Relaxed structures: amorphous SiO2/HfO2 with an oxide layer of 75% Pm and 25% Ga

Each slab has the added oxide between SiO2 below and HfO2 above. Learned potentials melted, quenched and relaxed it. DFT then relaxed only its middle, for up to 12 steps.

A slab (Ga2Hf24O108Pm6Si24), relaxed in r2SCAN:
164
Lattice="10.5 0 0 0 10.5 0 0 0 29" pbc="T T F"
O 5.556 5.339 5.199
O 2.915 6.08 5.226
O 3.831 10.454 5.239
O 4.749 7.971 5.32
O 6.627 9.704 5.342
O 1.243 9.675 5.473
Si 4.431 6.442 5.705
O 9.223 9.119 5.741
O 7.293 3.114 5.751
Si 5.069 9.499 5.778
O 1.045 4.351 5.86
O 0.517 7.113 5.858
Si 2.395 0.167 6.037
O 1.891 1.73 6.091
Si 1.555 5.878 6.115
O 9.864 2.401 6.163
Si 6.113 4.17 6.197
Si 0.204 8.68 6.25
Si 7.862 9.688 6.419
Si 0.844 2.901 6.596
Si 8.362 2.306 6.729
O 4.822 3.277 6.67
O 8.015 0.734 6.908
O 4.457 6.346 7.319
O 5.171 9.845 7.377
O 6.718 4.893 7.536
O 2.683 10.059 7.523
O 7.599 8.615 7.634
O 1.917 5.953 7.697
O 0.293 8.938 7.857
Si 4.509 2.993 8.249
O 8.348 3.036 8.2
O 0.941 3.118 8.21
O 3.85 1.557 8.448
Si 3.371 5.82 8.381
Si 4.021 10.445 8.359
Si 7.117 3.914 8.78
O 3.652 4.265 8.799
O 5.866 2.963 9.126
Si 7.744 8.435 9.246
O 9.797 4.989 9.284
O 7.819 6.822 9.403
Si 0.2 9.018 9.46
Si 0.545 3.952 9.569
O 3.342 6.724 9.702
O 9.13 8.995 9.82
O 4.169 9.887 9.857
O 0.72 10.483 9.959
O 0.926 7.725 10.108
Si 8.655 5.71 10.179
O 6.571 9.05 10.155
O 7.548 4.457 10.264
O 1.54 5.001 10.312
O 0.268 2.692 10.563
Si 1.977 6.58 10.626
Si 5.442 9.932 10.913
Si 0.124 1.077 11.017
O 5.777 0.958 11.259
O 9.085 0.951 11.365
O 9.118 6.111 11.63
O 2.353 6.749 12.137
O 1.101 0.906 12.339
Pm 8.28 2.793 12.259
O 4.998 9.209 12.336
Pm 4.524 2.281 12.587
Si 8.848 6.226 13.259
O 10.127 2.824 13.424
O 4.742 4.43 13.397
O 7.869 4.908 13.535
Si 0.911 1.912 13.605
O 6.547 2.486 13.725
O 2.373 2.686 13.651
O 8.016 7.54 13.69
Pm 3.692 6.481 13.799
O 10.283 6.138 13.92
Si 4.797 9.625 13.914
O 4.405 0.681 14.197
O 3.668 8.676 14.566
Hf 6.306 4.377 14.749
O 6.144 9.475 14.828
O 0.768 1.135 15.088
Ga 3.105 3.526 15.115
O 2.555 5.22 15.233
O 5.844 6.332 15.172
Hf 7.159 7.769 15.491
Pm 6.302 1.276 15.754
O 4.744 3.292 15.866
Pm 0.461 5.84 15.931
O 7.474 3.373 16.17
O 10.369 3.455 16.272
O 8.665 6.682 16.285
O 8.154 0.158 16.379
Si 0.715 2.095 16.418
O 2.321 2.44 16.585
Pm 2.883 9.549 16.684
O 2.013 7.478 16.82
O 6.986 8.137 17.573
O 0.004 1.387 17.725
Hf 8.744 3.479 17.67
O 4.98 1.474 17.809
O 4.362 8.36 17.858
O 4.673 5.081 17.996
O 9.95 5.29 17.997
Hf 3.676 3.145 18.106
Hf 8.797 0.002 18.152
O 2.18 4.78 18.221
Hf 3.274 6.616 18.188
O 9.69 8.621 18.169
Hf 8.51 6.87 18.332
O 7.561 4.856 18.508
O 7.85 1.937 18.642
O 1.891 9.827 18.631
O 2.386 2.315 19.305
Hf 5.821 8.547 19.316
O 7.21 10.105 19.336
Hf 6.022 1.313 19.521
Hf 0.701 5.147 19.535
Hf 0.703 8.641 19.524
Hf 5.93 5.228 19.553
O 1.888 6.941 19.594
Ga 0.745 1.628 19.662
O 7.08 6.959 19.794
O 5.044 3.271 19.868
O 10.202 3.3 19.855
O 10.15 0.02 19.977
O 4.584 6.808 19.953
O 9.896 6.783 20.016
O 4.803 10.278 20.027
O 0.68 1.575 21.639
O 5.93 1.575 21.637
O 0.681 5.076 21.641
O 5.931 5.077 21.639
O 0.684 8.57 21.643
O 5.932 8.573 21.639
O 3.403 1.583 21.832
O 8.653 1.574 21.831
O 3.402 5.086 21.834
O 8.654 5.079 21.835
O 3.403 8.581 21.834
O 8.655 8.575 21.834
Hf 4.518 3.334 22.12
Hf 9.768 3.327 22.121
Hf 4.521 6.832 22.123
Hf 9.772 6.827 22.126
Hf 4.518 10.331 22.12
Hf 9.769 10.326 22.121
Hf 1.933 1.582 23.223
Hf 7.181 1.575 23.221
Hf 1.933 5.082 23.227
Hf 7.183 5.076 23.224
Hf 1.936 8.58 23.227
Hf 7.184 8.575 23.224
O 0.637 3.332 23.596
O 3.079 3.333 23.647
O 5.887 3.33 23.595
O 8.328 3.324 23.644
O 0.642 6.826 23.602
O 5.891 6.827 23.597
O 0.637 10.332 23.596
O 3.079 10.333 23.645
O 5.886 10.33 23.595
O 8.328 10.325 23.645
O 3.085 6.834 23.654
O 8.333 6.827 23.651

A slab (Ga2Hf24O108Pm6Si24), relaxed in r2SCAN:
164
Lattice="10.5 0 0 0 10.5 0 0 0 29" pbc="T T F"
O 7.792 6.409 5.286
O 9.318 0.576 5.399
O 6.5 4.325 5.439
O 5.131 6.697 5.394
O 0.735 9.336 5.423
O 4.4 3.028 5.476
O 9.634 3.344 5.57
O 7.236 1.981 5.724
O 1.735 3.892 5.661
O 2.828 7.731 5.683
O 10.344 5.91 5.777
Si 6.416 5.857 5.86
Si 5.953 2.95 6.041
O 9.013 8.357 6.039
Si 8.843 1.992 6.059
Si 9.833 9.723 6.136
Si 0.259 4.372 6.18
Si 9.035 6.769 6.241
Si 2.049 9.017 6.281
Si 3.193 3.701 6.389
O 2.794 10.474 6.388
Si 3.943 6.858 6.496
O 3.531 5.275 6.87
O 3.059 2.506 7.511
O 6.294 5.914 7.49
O 9.304 1.963 7.628
O 5.747 2.725 7.63
Si 2.815 0.906 7.741
O 4.352 7.884 7.733
O 9.842 10.011 7.736
O 0.318 4.396 7.808
O 8.743 6.346 7.814
O 1.593 8.544 7.763
O 1.346 0.961 8.432
Si 10.226 0.905 8.463
O 3.918 0.04 8.626
Si 7.461 5.685 8.592
O 7.516 4.09 8.909
Si 4.233 8.96 8.952
Si 6.294 3.046 9.091
Si 0.982 4.823 9.218
O 1.146 6.414 9.297
Si 1.518 8.003 9.303
O 2.5 4.271 9.392
O 6.988 1.757 9.739
O 5.685 9.178 9.66
O 3.052 8.31 9.87
O 9.594 0.854 9.952
O 5.079 3.605 10.033
O 7.509 6.402 10.07
O 0.429 8.726 10.184
Si 3.467 3.536 10.434
O 0.048 4.099 10.351
O 3.006 1.993 10.581
Si 8.204 1.253 10.678
Si 5.949 9.844 11.12
O 7.472 10.448 11.352
O 4.854 0.45 11.546
O 8.724 2.423 11.68
Si 9.753 3.724 11.72
Si 7.947 6.315 11.656
Si 3.328 0.978 11.838
O 3.346 4.241 11.893
O 8.699 4.92 11.983
O 5.681 8.584 12.063
O 2.18 10.431 12.109
Pm 0.417 9.066 12.319
O 6.454 6.08 12.421
O 8.691 7.508 12.438
O 0.308 3.49 12.928
O 1.565 7.311 12.977
O 3.475 2 13.132
Si 5.694 7.394 13.086
Ga 2.138 3.455 13.301
Pm 5.201 4.032 13.391
O 4.228 6.825 13.49
Si 2.618 6.629 13.939
O 2.539 5.041 14.234
O 6.409 7.91 14.416
O 5.432 2.238 14.758
Pm 8.613 7.581 14.909
O 10.373 9.156 14.89
O 2.01 2.64 15.016
O 5.814 5.16 15.156
O 8.114 0.11 15.429
Hf 3.563 1.419 15.418
O 9.093 5.471 15.423
O 2.601 7.356 15.421
O 2.747 10.169 15.459
O 8.255 3.01 15.69
Pm 0.013 3.55 15.703
Ga 1.544 8.858 15.699
Hf 6.836 1.51 16.075
Pm 4.995 7.255 16.12
Hf 7.36 4.772 16.36
O 5.23 0.288 16.543
O 0.139 1.429 16.84
O 7.313 6.836 16.832
Hf 9.515 10.309 16.77
O 6.318 3.159 17.317
O 0.566 8.844 17.292
O 3.445 1.866 17.407
O 0.794 3.778 17.818
O 8.164 8.991 17.773
O 4.816 5.793 17.851
O 4.123 8.518 17.855
O 7.891 1.153 17.997
Hf 4.212 10.484 18.252
O 7.814 4.895 18.432
Pm 4.114 3.691 18.624
Hf 0.805 1.802 18.781
O 10.032 6.206 18.812
Hf 8.083 6.934 18.77
O 2.098 0.119 18.924
Hf 7.635 2.99 18.972
O 9.95 0.179 19.064
Hf 0.787 9.07 19.246
O 2.68 5.517 19.276
Hf 4.162 7.032 19.257
O 5.848 10.414 19.333
Hf 7.807 10.066 19.413
Hf 0.827 4.9 19.479
O 9.634 2.915 19.705
O 6.203 7.618 19.66
O 2.207 2.92 19.777
O 5.913 2.926 19.827
O 2.422 8.057 19.797
O 9.288 8.375 19.839
O 0.73 1.346 21.381
O 4.228 1.347 21.381
O 7.729 1.348 21.382
O 0.73 6.598 21.373
O 4.231 6.599 21.372
O 7.732 6.598 21.374
O 0.731 3.873 21.571
O 4.227 3.873 21.568
O 7.729 3.874 21.57
O 0.73 9.125 21.57
O 4.235 9.126 21.569
O 7.733 9.127 21.567
Hf 2.478 2.756 21.863
Hf 5.978 2.759 21.86
Hf 9.479 2.758 21.862
Hf 2.482 8.01 21.853
Hf 5.983 8.01 21.854
Hf 9.48 8.009 21.856
Hf 0.731 0.093 22.964
Hf 4.233 0.093 22.963
Hf 7.732 0.094 22.964
Hf 0.731 5.346 22.958
Hf 4.229 5.346 22.956
Hf 7.73 5.346 22.958
O 2.478 1.386 23.339
O 5.976 1.39 23.336
O 9.482 1.389 23.336
O 2.479 6.638 23.326
O 5.98 6.641 23.328
O 9.483 6.639 23.33
O 2.481 4.196 23.387
O 5.978 4.2 23.382
O 9.479 4.198 23.385
O 2.483 9.444 23.383
O 5.985 9.447 23.385
O 9.479 9.445 23.388

A slab (Ga2Hf24O108Pm6Si24), relaxed in r2SCAN:
164
Lattice="10.5 0 0 0 10.5 0 0 0 29" pbc="T T F"
O 3.676 7.601 5.149
O 3.082 10.198 5.283
O 2.122 2.226 5.446
O 2.661 4.949 5.439
O 5.307 5.463 5.364
O 0.123 4.007 5.641
Si 3.829 6.07 5.746
O 5.762 9.239 5.656
Si 4.127 9.036 5.828
O 0.396 0.261 5.874
O 7.866 4.524 5.898
O 7.292 7.121 5.889
Si 1.979 0.696 6.021
O 8.884 2.026 5.999
Si 1.704 3.715 6.002
O 8.358 9.813 5.953
Si 6.698 5.622 6.245
Si 9.169 3.607 6.323
Si 7.172 8.71 6.322
Si 9.377 0.523 6.451
O 3.804 6.419 7.329
O 4.008 9.13 7.445
O 2.336 0.606 7.616
O 1.901 3.538 7.605
O 6.119 5.39 7.797
O 9.402 3.874 7.908
O 7.287 8.563 7.956
O 9.405 0.626 8.078
O 8.967 6.445 8.192
Si 3.455 10.267 8.44
Si 4.685 5.792 8.52
Si 9.754 5.168 8.813
O 0.86 5.498 8.865
Si 8.414 7.812 8.866
O 4.608 0.813 8.963
Si 1.998 4.31 8.997
O 3.575 4.756 9.244
O 9.437 8.935 9.375
Si 9.033 0.024 9.472
O 7.414 0.342 9.579
O 4.991 6.764 9.749
O 2.74 9.581 9.728
Si 5.854 0.258 10.023
O 1.484 3.338 10.175
O 7.531 7.421 10.185
O 9.114 5.038 10.276
O 5.551 9.229 10.403
O 9.989 0.796 10.47
Si 6.015 7.676 10.697
O 8.135 2.815 11.148
Si 2.373 9.292 11.303
O 5.984 1.198 11.427
Si 8.918 4.169 11.595
O 0.793 9.558 11.627
Si 1.235 3.19 11.789
O 2.654 7.796 11.864
Si 10.377 0.375 12.047
Si 7.508 1.602 12.036
O 10.393 3.999 12.228
O 5.729 7.162 12.156
O 8.572 0.445 12.329
O 0.958 1.668 12.271
Pm 3.853 5.876 12.257
O 3.248 10.25 12.298
O 2.598 3.701 12.46
O 8.009 4.832 12.783
Pm 3.821 1.78 13.078
O 5.321 4.241 13.19
O 7.192 2.386 13.463
Si 6.834 4.019 13.606
O 10.423 10.471 13.741
O 3.663 6.559 14.329
Pm 2.854 8.669 14.284
Ga 9.22 9.537 14.816
O 2.407 1.009 14.853
O 7.433 9.995 14.879
O 4.947 1.626 14.953
O 4.832 9.202 15.038
Ga 0.614 1.056 15.19
O 7.08 4.332 15.183
O 9.647 7.872 15.396
O 0.904 5.412 15.478
O 10.174 2.557 15.651
Pm 9.21 5.639 15.699
Si 6.245 9.181 15.726
Pm 5.019 5.622 15.839
Pm 7.06 1.757 15.901
O 3.216 3.833 15.919
O 6.722 7.668 16.174
O 10.194 10.321 16.249
Hf 3.555 1.732 16.433
Si 2.095 4.935 16.43
O 1.885 8.502 16.374
O 3.035 6.085 17.186
O 6.382 10.056 17.172
O 5.334 2.344 17.342
Hf 10.493 8.49 17.292
O 1.686 1.74 17.462
Hf 10.311 2.721 17.642
O 9.014 4.345 17.583
O 3.645 10.463 17.564
O 8.488 1.752 17.681
O 1.347 4.262 17.748
O 8.882 6.919 17.778
O 5.482 5.024 18.022
Hf 7.274 8.225 18.199
Hf 2.899 8.351 18.152
O 5.063 8.021 18.317
O 8.959 9.426 18.421
O 0.955 7.093 18.475
O 1.226 9.545 18.69
Hf 5.139 0.092 19.075
Hf 5.335 3.201 19.131
Hf 1.978 0.762 19.247
Hf 8.605 5.395 19.249
Hf 8.443 0.67 19.318
Hf 1.803 5.526 19.312
O 10.433 1.464 19.389
O 6.571 1.56 19.506
O 3.845 1.749 19.453
Hf 5.052 6.294 19.493
O 7.064 6.824 19.605
O 3.192 7.007 19.722
O 3.669 4.441 19.815
O 6.886 9.582 19.794
O 7.056 4.185 19.867
O 10.44 4.626 19.861
O 3.476 9.656 19.87
O 1.734 0.31 21.46
O 5.234 0.313 21.454
O 8.725 0.312 21.456
O 1.736 5.562 21.464
O 5.238 5.564 21.466
O 8.727 5.563 21.468
O 1.738 3.033 21.653
O 5.235 3.036 21.658
O 8.733 3.036 21.656
O 1.737 8.283 21.656
O 5.239 8.282 21.659
O 8.736 8.282 21.656
Hf 3.487 4.149 21.947
Hf 10.486 4.149 21.945
Hf 6.984 4.153 21.95
Hf 3.489 9.397 21.94
Hf 6.986 9.399 21.94
Hf 10.485 9.398 21.941
Hf 1.736 1.56 23.043
Hf 5.234 1.558 23.043
Hf 8.732 1.562 23.042
Hf 1.737 6.812 23.048
Hf 5.238 6.811 23.052
Hf 8.735 6.813 23.052
O 3.488 0.263 23.413
O 6.981 0.266 23.414
O 10.478 0.265 23.413
O 3.486 5.515 23.422
O 6.983 5.516 23.43
O 10.487 5.515 23.419
O 3.483 2.705 23.472
O 6.984 2.708 23.472
O 10.487 2.706 23.465
O 3.487 7.957 23.47
O 6.989 7.96 23.474
O 10.487 7.958 23.47

A slab (Ga2Hf24O108Pm6Si24), relaxed in r2SCAN:
164
Lattice="10.5 0 0 0 10.5 0 0 0 29" pbc="T T F"
O 2.317 4.683 5.127
O 4.77 3.497 5.32
O 10.159 4.002 5.289
O 4.715 6.122 5.397
O 7.372 3.883 5.679
Si 3.841 4.795 5.719
O 1.594 2.268 5.901
Si 1.159 3.825 5.915
O 6.919 7.622 5.931
O 6.469 1.469 6.152
Si 6.066 3.047 6.203
Si 8.874 3.632 6.241
O 2.811 0.039 6.273
O 8.157 9.908 6.274
Si 5.41 7.195 6.407
O 8.982 2.022 6.534
O 4.389 8.449 6.475
O 9.612 7.793 6.688
Si 7.846 0.887 6.83
Si 8.081 8.376 6.815
Si 2.26 1.358 7.049
Si 3.17 9.232 7.166
O 3.602 4.779 7.318
O 1.856 8.238 7.333
O 1.033 4.197 7.502
O 8.996 4.578 7.563
O 5.712 3.369 7.775
Si 0.318 7.854 7.808
O 3.384 2.216 7.862
O 5.585 6.609 7.922
O 1.217 0.791 8.152
Si 4.162 3.597 8.261
O 7.768 0.681 8.415
Si 10.361 4.846 8.416
O 7.567 8.204 8.374
O 3.718 9.927 8.543
O 0.245 6.421 8.582
O 10.392 9.069 8.785
Si 6.287 7.463 9.108
Si 0.581 10.487 9.443
Si 8.26 1.275 9.829
O 10.433 4.068 9.818
O 4.236 4.202 9.762
O 5.637 8.751 9.784
O 9.849 0.945 9.997
O 8.102 2.899 9.962
Si 4.178 9.435 10.035
O 6.162 6.285 10.228
O 3.303 8.117 10.512
Si 9.026 4.051 10.704
O 1.333 10.045 10.741
Si 5.162 5.14 10.753
O 8.707 5.607 10.814
O 4.473 0.172 11.014
O 7.616 0.423 11.034
Pm 10.199 7.355 11.126
O 6.04 4.123 11.603
O 4.053 5.805 11.77
Si 3.109 7.192 11.831
Ga 6.006 0.497 11.93
O 1.667 6.474 11.944
O 9.336 3.41 12.176
O 9.481 8.883 12.313
Pm 9.814 0.417 12.659
O 6.657 1.925 12.879
O 1.6 2.018 12.874
Si 6.196 3.429 13.047
Pm 2.4 4.194 13.092
O 3.587 8.036 13.105
O 5.674 10.018 13.478
O 4.701 3.386 13.734
Si 9.004 3.969 13.696
O 7.376 4.275 13.835
O 9.991 5.28 13.89
Si 1.828 1.414 14.362
O 9.399 2.771 14.637
Hf 4.013 9.15 14.64
O 8.108 10.395 14.565
O 3.246 0.566 14.703
O 0.539 0.584 14.831
O 1.97 5.583 14.816
Si 6.547 10.262 14.86
O 2.325 2.8 15.137
Si 0.364 5.966 15.148
O 0.193 7.521 15.366
Hf 4.269 2.567 15.618
O 5.87 8.939 15.629
O 6.009 1.108 15.716
O 3.11 7.963 15.874
O 4.375 4.557 16.002
Pm 8.992 1.245 16.163
Ga 3.371 6.131 16.172
O 10.472 5.168 16.497
Pm 1.016 8.333 17.296
O 4.798 6.673 17.526
O 4.861 2.576 17.572
O 10.154 10.263 17.608
O 7.579 2.6 17.693
Pm 6.158 4.692 17.672
O 2.226 6.087 17.7
O 10.223 2.681 17.79
O 7.488 6.589 17.758
O 7.528 9.972 17.769
O 2.304 10.176 17.811
O 2.244 2.803 17.91
O 4.967 9.914 17.876
Hf 6.127 8.219 18.013
Hf 0.95 4.417 18.057
Hf 6.141 1.052 18.19
Hf 0.994 1.138 18.382
O 9.886 7.992 19
Hf 8.775 2.874 19.348
O 4.658 4.659 19.342
O 9.92 4.78 19.279
Hf 3.536 6.441 19.337
Hf 8.884 9.832 19.295
Hf 3.637 2.909 19.395
Hf 8.66 6.428 19.366
Hf 3.575 9.842 19.369
O 4.801 8.086 19.581
O 4.745 1.178 19.669
O 2.262 8.126 19.698
O 7.446 1.137 19.808
O 9.979 1.092 19.759
O 2.156 4.618 19.825
O 7.465 4.57 19.752
O 7.431 8.21 19.786
O 2.251 1.133 19.918
O 3.346 2.885 21.471
O 8.597 2.882 21.475
O 3.342 6.392 21.469
O 8.594 6.381 21.474
O 3.348 9.883 21.467
O 8.6 9.877 21.475
O 0.821 2.885 21.663
O 6.074 2.884 21.669
O 0.818 6.386 21.663
O 6.069 6.384 21.666
O 0.823 9.884 21.662
O 6.074 9.883 21.668
Hf 1.939 1.135 21.953
Hf 7.189 1.133 21.961
Hf 1.935 4.637 21.954
Hf 7.186 4.635 21.959
Hf 1.938 8.135 21.951
Hf 7.187 8.133 21.959
Hf 4.602 2.883 23.056
Hf 9.854 2.882 23.056
Hf 4.599 6.385 23.054
Hf 9.851 6.383 23.055
Hf 4.601 9.882 23.053
Hf 9.856 9.88 23.055
O 3.31 1.136 23.424
O 8.563 1.135 23.43
O 3.306 4.639 23.425
O 8.56 4.635 23.429
O 3.309 8.14 23.425
O 8.56 8.132 23.432
O 0.503 1.132 23.476
O 5.75 1.133 23.481
O 0.5 4.634 23.478
O 5.747 4.634 23.482
O 0.502 8.134 23.478
O 5.75 8.131 23.481

A slab (Ga2Hf24O108Pm6Si24), relaxed in r2SCAN:
164
Lattice="10.5 0 0 0 10.5 0 0 0 29" pbc="T T F"
O 1.498 8.148 5.071
O 4.139 8.991 5.201
O 9.318 9.075 5.173
O 6.758 9.815 5.441
O 3.448 6.298 5.491
Si 2.994 7.885 5.674
Si 0.307 8.926 5.862
O 0.81 10.486 5.966
Si 5.265 9.789 6.127
Si 8.231 9.89 6.099
O 5.073 0.924 6.301
O 8.931 0.849 6.491
O 4.364 3.748 6.532
O 0.397 2.699 6.743
Si 3.603 5.219 6.752
Si 0.012 1.104 6.854
Si 4.455 2.186 7.138
O 2.082 4.79 7.182
O 2.952 1.601 7.337
O 2.825 8.132 7.282
O 10.45 8.149 7.281
O 5.263 8.869 7.504
O 8.076 9.159 7.532
Si 1.056 3.74 7.852
O 4.382 6.175 7.86
O 8.307 6.559 7.952
Si 4.171 7.804 8.14
Si 9.045 8.014 8.11
O 0.596 0.721 8.352
O 5.297 2.321 8.537
Si 2.056 1.378 8.67
O 6.665 4.502 8.653
O 10.365 4.466 8.659
O 1.783 2.924 9.095
Si 7.558 5.759 9.2
Si 5.982 3.329 9.598
O 2.963 0.523 9.665
O 3.875 8.126 9.692
O 9.428 8.166 9.674
Si 9.928 4.281 10.202
O 6.729 6.775 10.222
O 8.577 5.12 10.277
O 9.468 0.173 10.414
O 4.79 4.059 10.474
O 6.843 2.557 10.684
O 9.728 2.753 10.723
Si 9.252 9.155 10.956
O 0.523 4.95 11.16
Si 2.804 0.744 11.255
Si 3.785 8.342 11.275
O 7.643 9.048 11.321
O 1.252 1.106 11.409
Si 10.13 1.302 11.35
Si 6.773 7.709 11.563
O 3.869 1.863 11.748
Si 4.209 3.491 11.862
O 5.25 8.141 11.899
O 3.403 9.851 11.853
O 2.655 7.42 11.957
O 2.847 4.314 12.07
O 10.199 8.865 12.212
Si 1.325 4.542 12.464
Pm 7.688 2.662 12.749
O 9.543 1.172 12.837
O 8.553 4.707 12.947
O 7.353 7.157 13.032
O 5.072 3.599 13.218
O 0.793 3.264 13.307
O 1.245 5.789 13.524
Si 2.429 6.952 13.498
Pm 4.91 0.409 13.777
O 2.336 0.942 13.842
Si 7.808 5.749 13.877
O 3.778 6.324 14.061
Pm 0.421 9.877 14.072
O 6.881 1.256 14.27
Si 1.619 2.254 14.42
O 1.917 8.068 14.551
O 5.919 9.034 14.699
O 6.484 5.423 14.816
O 2.585 3.419 15.05
Hf 4.241 4.62 15.003
O 8.826 6.408 15.009
Hf 7.665 8.139 15.2
O 8.954 9.581 15.184
O 0.362 1.819 15.343
O 8.429 3.482 15.339
Pm 10.431 4.463 15.51
O 4.465 0.554 15.892
Pm 8.518 1.26 15.988
O 5.406 3.391 16.016
Ga 7.064 4.266 16.307
Ga 5.421 9.416 16.471
Hf 2.214 7.367 16.648
O 3.663 5.602 16.751
O 0.785 5.958 16.939
O 6.973 8.094 17.003
O 0.908 8.818 17.031
O 3.921 8.548 17.074
O 6.587 0.165 17.347
Hf 5.136 1.836 17.29
O 7.189 2.588 17.499
O 10.36 3.684 17.767
O 7.199 5.19 17.9
O 9.944 0.576 18.036
O 3.798 3.161 18.191
O 3.812 0.374 18.482
O 2.417 7.077 18.671
Hf 3.742 5.362 18.832
Hf 0.068 9.174 18.771
Hf 0.204 5.496 18.919
O 9.781 7.276 18.892
Hf 10.283 2.219 19.12
Hf 3.723 8.77 19.086
O 4.899 7.031 19.178
Pm 7.182 7.257 19.181
Hf 7.166 0.373 19.317
Hf 7.148 3.6 19.26
O 5.734 1.872 19.435
Hf 3.474 1.862 19.688
O 1.914 4.693 19.699
O 8.606 9.455 19.722
O 1.577 1.896 19.76
O 8.402 1.945 19.766
O 5.379 4.461 19.833
O 9.012 4.466 19.791
O 1.821 9.404 19.768
O 5.626 9.471 19.785
O 0.108 0.519 21.419
O 3.593 0.511 21.414
O 7.113 0.513 21.419
O 0.11 5.768 21.414
O 3.61 5.764 21.417
O 7.091 5.767 21.419
O 0.104 3.245 21.616
O 3.602 3.235 21.6
O 7.098 3.241 21.606
O 0.108 8.491 21.606
O 3.606 8.487 21.608
O 7.11 8.491 21.616
Hf 1.856 4.358 21.898
Hf 5.348 4.36 21.901
Hf 8.851 4.356 21.899
Hf 1.857 9.608 21.899
Hf 5.356 9.602 21.898
Hf 8.86 9.61 21.905
Hf 0.104 1.772 23.003
Hf 3.6 1.771 22.995
Hf 7.101 1.774 22.997
Hf 0.108 7.024 22.997
Hf 3.605 7.02 23.001
Hf 7.105 7.02 23.003
O 1.852 0.48 23.375
O 5.351 0.48 23.361
O 8.858 0.482 23.377
O 1.858 2.922 23.426
O 5.348 2.921 23.426
O 8.847 2.921 23.425
O 1.858 5.731 23.369
O 5.351 5.728 23.38
O 8.853 5.731 23.365
O 1.855 8.173 23.427
O 5.355 8.17 23.428
O 8.86 8.17 23.428

A slab (Ga2Hf24O108Pm6Si24), relaxed in r2SCAN:
164
Lattice="10.5 0 0 0 10.5 0 0 0 29" pbc="T T F"
O 9.98 6.447 5.076
O 8.835 9.25 5.097
O 1.002 4.284 5.422
O 8.344 1.584 5.503
Si 9.176 7.733 5.714
O 3.7 4.014 5.84
O 8.813 4.104 5.817
O 4.013 0.08 5.878
O 2.123 1.965 5.943
Si 10.143 5.045 5.916
O 7.734 7.048 5.907
O 5.351 8.254 5.87
Si 8.335 0.041 6.026
O 6.27 3.27 6.088
Si 2.203 3.553 6.248
Si 7.845 2.907 6.339
O 1.362 9.98 6.301
O 6.756 10.362 6.365
Si 2.582 0.539 6.53
O 5.545 5.747 6.458
Si 5.262 9.753 6.494
Si 6.294 7.138 6.587
Si 5.084 4.227 6.656
O 10.095 8.07 7.011
O 9.394 0.018 7.281
Si 0.196 9.522 7.367
O 10.331 5.324 7.519
O 1.98 3.914 7.836
O 7.871 2.614 7.954
O 2.798 0.661 8.129
O 6.611 7.559 8.135
O 4.989 9.603 8.081
O 4.756 4.007 8.225
Si 0.583 4.335 8.565
O 10.26 2.956 8.738
O 0.914 9.46 8.815
Si 5.607 8.466 9.068
Si 8.849 2.367 9.196
Si 2.017 0.081 9.424
O 4.492 7.495 9.65
O 8.882 0.873 9.82
Si 4.669 4.222 9.84
O 1.782 7.236 9.838
O 0.664 4.822 10.099
O 3.535 5.28 10.245
O 1.289 1.204 10.334
O 8.3 3.349 10.32
O 6.486 9.035 10.291
O 3.021 9.745 10.347
Si 3.208 6.883 10.392
O 4.033 2.864 10.521
Pm 10.211 7.111 10.62
O 6.016 4.517 10.743
O 8.305 5.935 11.016
O 5.619 0.834 11.107
Si 7.627 4.521 11.159
Si 9.223 0.326 11.326
O 10.2 9.544 11.417
Pm 1.415 3.155 11.556
Si 6.374 9.979 11.593
Si 4.506 1.823 11.673
O 3.193 7.273 12.029
O 7.853 10.358 12.062
O 3.115 1.165 12.213
O 9.62 1.7 12.165
Pm 1.906 9.489 12.181
O 0.77 6.88 12.559
O 7.843 3.87 12.699
O 5.634 9.349 12.867
O 2.732 4.842 12.996
O 4.938 2.456 13.115
Si 2.208 6.377 13.104
Si 9.078 2.875 13.218
O 0.04 3.558 13.457
O 5.187 6.911 13.873
Pm 5.032 4.696 13.967
O 1.613 0.38 14.139
Si 4.989 8.48 14.112
O 3.52 9.312 14.2
Hf 3.542 1.151 14.256
O 8.673 2.273 14.661
O 2.355 6.925 14.659
O 2.849 2.664 15.224
O 10.491 8.521 15.444
O 5.701 8.817 15.54
Hf 1.679 9.432 15.581
Pm 0.503 2.619 15.72
O 4.807 1.033 15.817
O 6.197 3.467 15.753
O 4.075 4.835 16.008
Ga 2.572 5.829 16.125
Ga 7.575 2.439 16.218
O 1.102 4.779 16.537
Pm 8.649 7.94 16.481
O 0.916 0.507 16.583
Hf 4.417 2.972 16.805
O 3.089 9.621 17.13
Hf 5.369 10.037 17.065
O 9.032 2.018 17.212
O 7.466 9.745 17.17
O 6.359 1.531 17.797
O 2.51 6.737 17.779
O 2.92 1.948 17.867
O 9.288 5.133 18.003
O 7.145 6.766 18.017
O 10.152 7.574 18.134
Hf 1.782 0.324 18.399
Hf 0.712 5.638 18.384
Hf 8.448 0.493 18.477
O 4.628 3.648 18.681
Si 7.984 5.574 18.826
O 5.075 8.989 18.813
O 10.28 10.359 18.79
O 7.157 4.281 19.183
O 1.613 4.248 19.375
Hf 3.13 7.69 19.485
O 1.836 9.211 19.627
Hf 6.283 2.598 19.662
Hf 2.964 2.885 19.736
Hf 6.572 7.928 19.685
O 8.219 9.153 19.679
Hf 10.286 8.568 19.806
O 1.593 1.431 20.072
O 7.936 1.451 20.087
O 1.254 6.827 20.102
O 4.667 1.55 20.213
O 8.235 6.502 20.169
O 4.824 6.795 20.156
O 3.017 2.663 21.791
O 6.522 2.668 21.793
O 10.019 2.665 21.787
O 3.032 7.917 21.798
O 6.528 7.919 21.803
O 10.024 7.914 21.8
O 3.023 0.141 21.988
O 6.524 0.144 21.994
O 10.024 0.14 21.982
O 3.023 5.394 21.985
O 6.523 5.394 21.993
O 10.024 5.393 21.986
Hf 1.273 1.258 22.272
Hf 4.773 1.259 22.279
Hf 8.275 1.259 22.275
Hf 1.274 6.51 22.28
Hf 4.775 6.511 22.285
Hf 8.275 6.513 22.285
Hf 3.02 3.923 23.372
Hf 6.522 3.924 23.377
Hf 10.021 3.923 23.37
Hf 3.025 9.175 23.38
Hf 6.525 9.177 23.384
Hf 10.026 9.177 23.378
O 1.27 2.634 23.741
O 4.771 2.634 23.746
O 8.273 2.635 23.744
O 1.277 7.885 23.749
O 1.272 5.073 23.801
O 4.769 5.073 23.808
O 8.274 5.074 23.805
O 4.775 7.887 23.754
O 8.275 7.886 23.757
O 1.272 10.327 23.803
O 4.772 10.327 23.808
O 8.279 10.328 23.805
